Relaxed structures: BaCu2O3

In BaCu2O3, a fraction x of the Ba atoms was replaced by Pb. Every composition used one cell of 12 atoms with 2 of these sites, and the atoms and the lattice relaxed.

BaCu2O3 (started in Cmmm), relaxed in vdW-DF3-opt2 (Quantum ESPRESSO):
{"group": "P2/m", "cell": {"a": 4.02, "b": 3.867, "c": 6.123, "beta": 109.16}, "sites": [["Ba", "1a", 0, 0, 0], ["Cu", "2n", 0.3362, 0.5, 0.6721], ["O", "1e", 0.5, 0.5, 0], ["O", "2n", 0.1739, 0.5, 0.3479]]}

BaCu2O3 (Cmmm), relaxed in HSEsol (our DFT code):
{"group": "Cmmm", "cell": {"a": 3.968, "b": 11.383, "c": 3.839}, "sites": [["Ba", "2a", 0, 0, 0], ["Cu", "4j", 0, 0.3357, 0.5], ["O", "2c", 0, 0.5, 0.5], ["O", "4j", 0, 0.1733, 0.5]]}

BaPbCu4O6 (C2/m), unstable to distortion according to a learned potential, relaxed in PBEsol (our DFT code):
{"group": "C2/m", "cell": {"a": 7.848, "b": 7.472, "c": 6.08, "beta": 108.77}, "sites": [["Ba", "2b", 0, 0.5, 0], ["Cu", "8j", 0.1679, 0.2472, 0.6725], ["O", "4e", 0.25, 0.25, 0], ["O", "8j", 0.0869, 0.2445, 0.3466], ["Pb", "2a", 0, 0, 0]]}

BaPbCu4O6 (C2/m), unstable to distortion according to a learned potential, relaxed in vdW-DF3-opt2 (Quantum ESPRESSO):
{"group": "C2/m", "cell": {"a": 7.949, "b": 7.471, "c": 6.127, "beta": 108.87}, "sites": [["Ba", "2b", 0, 0.5, 0], ["Cu", "8j", 0.1678, 0.2468, 0.6718], ["O", "4e", 0.25, 0.25, 0], ["O", "8j", 0.0868, 0.2432, 0.3464], ["Pb", "2a", 0, 0, 0]]}

BaPbCu4O6 (C2/m), unstable to distortion according to a learned potential, relaxed in HSE06 (our DFT code):
{"group": "C2/m", "cell": {"a": 7.951, "b": 7.533, "c": 6.087, "beta": 109.02}, "sites": [["Ba", "2b", 0, 0.5, 0], ["Cu", "8j", 0.1676, 0.2474, 0.6708], ["O", "4e", 0.25, 0.25, 0], ["O", "8j", 0.0864, 0.2437, 0.345], ["Pb", "2a", 0, 0, 0]]}

BaPbCu4O6 (C2/m), unstable to distortion according to a learned potential, relaxed in HSEsol (our DFT code):
{"group": "C2/m", "cell": {"a": 7.858, "b": 7.427, "c": 6.028, "beta": 108.98}, "sites": [["Ba", "2b", 0, 0.5, 0], ["Cu", "8j", 0.1676, 0.2473, 0.6711], ["O", "4e", 0.25, 0.25, 0], ["O", "8j", 0.0865, 0.2433, 0.345], ["Pb", "2a", 0, 0, 0]]}

PbCu2O3 (P2/m), relaxed in r2SCAN (our DFT code):
{"group": "P2/m", "cell": {"a": 3.911, "b": 3.617, "c": 6.115, "beta": 108.64}, "sites": [["Cu", "2n", 0.3362, 0.5, 0.6721], ["O", "1e", 0.5, 0.5, 0], ["O", "2n", 0.1728, 0.5, 0.3458], ["Pb", "1a", 0, 0, 0]]}

PbCu2O3 (P2/m), relaxed in PBEsol (our DFT code):
{"group": "P2/m", "cell": {"a": 3.892, "b": 3.593, "c": 6.104, "beta": 108.58}, "sites": [["Cu", "2n", 0.3366, 0.5, 0.6729], ["O", "1e", 0.5, 0.5, 0], ["O", "2n", 0.1732, 0.5, 0.3466], ["Pb", "1a", 0, 0, 0]]}

PbCu2O3 (P2/m), relaxed in HSE06 (our DFT code):
{"group": "P2/m", "cell": {"a": 3.942, "b": 3.627, "c": 6.099, "beta": 108.85}, "sites": [["Cu", "2n", 0.3357, 0.5, 0.671], ["O", "1e", 0.5, 0.5, 0], ["O", "2n", 0.1721, 0.5, 0.3445], ["Pb", "1a", 0, 0, 0]]}
